Relaxed surfaces of AlY2Rh2F15 (R-3c)

Miller indices refer to the conventional cell with roughly a = 5.2 Å, c = 71.1 Å. A slab's termination, or an adsorbate's site, needn't be the most stable one. Unless it was free, the lattice is the bulk crystal's, which may come from another functional.

A (1 0 -1 10) slab (4 Al, 60 F, 8 Rh and 8 Y atoms), relaxed in r2SCAN with the first 22 atoms held:
80
Lattice="5.1409 0 0 0 27.8674 0 0 0 22.8367" pbc="T T F"
F 1.573 1.974 10.054
F 0.882 4.676 10.126
F 1.733 7.312 10.093
F 0.997 15.908 10.054
F 1.689 18.61 10.126
F 0.837 21.246 10.093
F 3.198 11.085 11.217
F 4.513 25.019 11.217
F 4.405 2.746 11.282
F 3.306 16.68 11.282
F 3.377 5.489 11.418
F 4.334 19.423 11.418
F 4.405 8.232 11.555
F 4.513 13.827 11.62
F 3.306 22.166 11.555
F 3.198 27.761 11.62
F 1.733 3.666 12.744
F 0.882 6.303 12.711
F 0.837 17.6 12.744
F 1.689 20.236 12.711
F 1.573 9.005 12.783
F 0.997 22.938 12.783
F 1.824 17.097 7.716
F 1.753 5.832 7.852
F 1.791 11.499 7.937
F 0.777 19.913 7.866
F 0.754 25.461 7.915
F 4.185 1.343 8.864
F 3.462 3.981 8.857
F 3.472 15.246 8.924
F 4.259 17.882 8.911
F 4.113 6.685 8.974
F 3.488 9.782 9.034
F 3.582 20.607 8.974
F 4.197 23.72 9.033
F 4.013 12.289 9.101
F 3.69 26.224 9.1
Rh 5.115 3.061 9.442
Al 2.535 11.297 9.448
Rh 2.567 16.97 9.426
Al 0.025 25.216 9.427
Rh 0.013 19.534 9.549
Rh 2.556 5.61 9.558
Y 5.107 8.475 9.627
Y 5.135 14.036 9.634
Y 2.582 22.361 9.581
Y 2.57 0.088 9.662
F 1.167 10.223 10.041
F 1.393 24.147 10.003
F 1.729 12.831 10.081
F 0.828 26.759 10.075
F 1.177 0.766 12.833
F 0.841 12.081 12.756
F 1.403 14.689 12.795
F 1.743 26.02 12.762
Y 2.576 10.876 13.203
Y 2.605 16.438 13.209
Y 0 24.824 13.175
Y 5.129 2.551 13.256
Rh 2.557 5.379 13.288
Rh 0.015 19.303 13.279
Rh 0.004 7.942 13.41
Al 0.035 13.615 13.389
Rh 2.596 21.851 13.395
Al 2.545 27.564 13.41
F 3.698 12.623 13.735
F 4.021 26.555 13.737
F 3.514 1.193 13.804
F 4.223 15.13 13.802
F 4.129 4.306 13.863
F 3.453 7.03 13.926
F 4.24 9.666 13.913
F 3.598 18.228 13.863
F 4.249 20.931 13.98
F 3.526 23.569 13.973
F 0.779 13.413 14.9
F 1.816 27.319 14.922
F 1.794 5 14.971
F 0.817 19.081 14.985
F 0.747 7.816 15.121
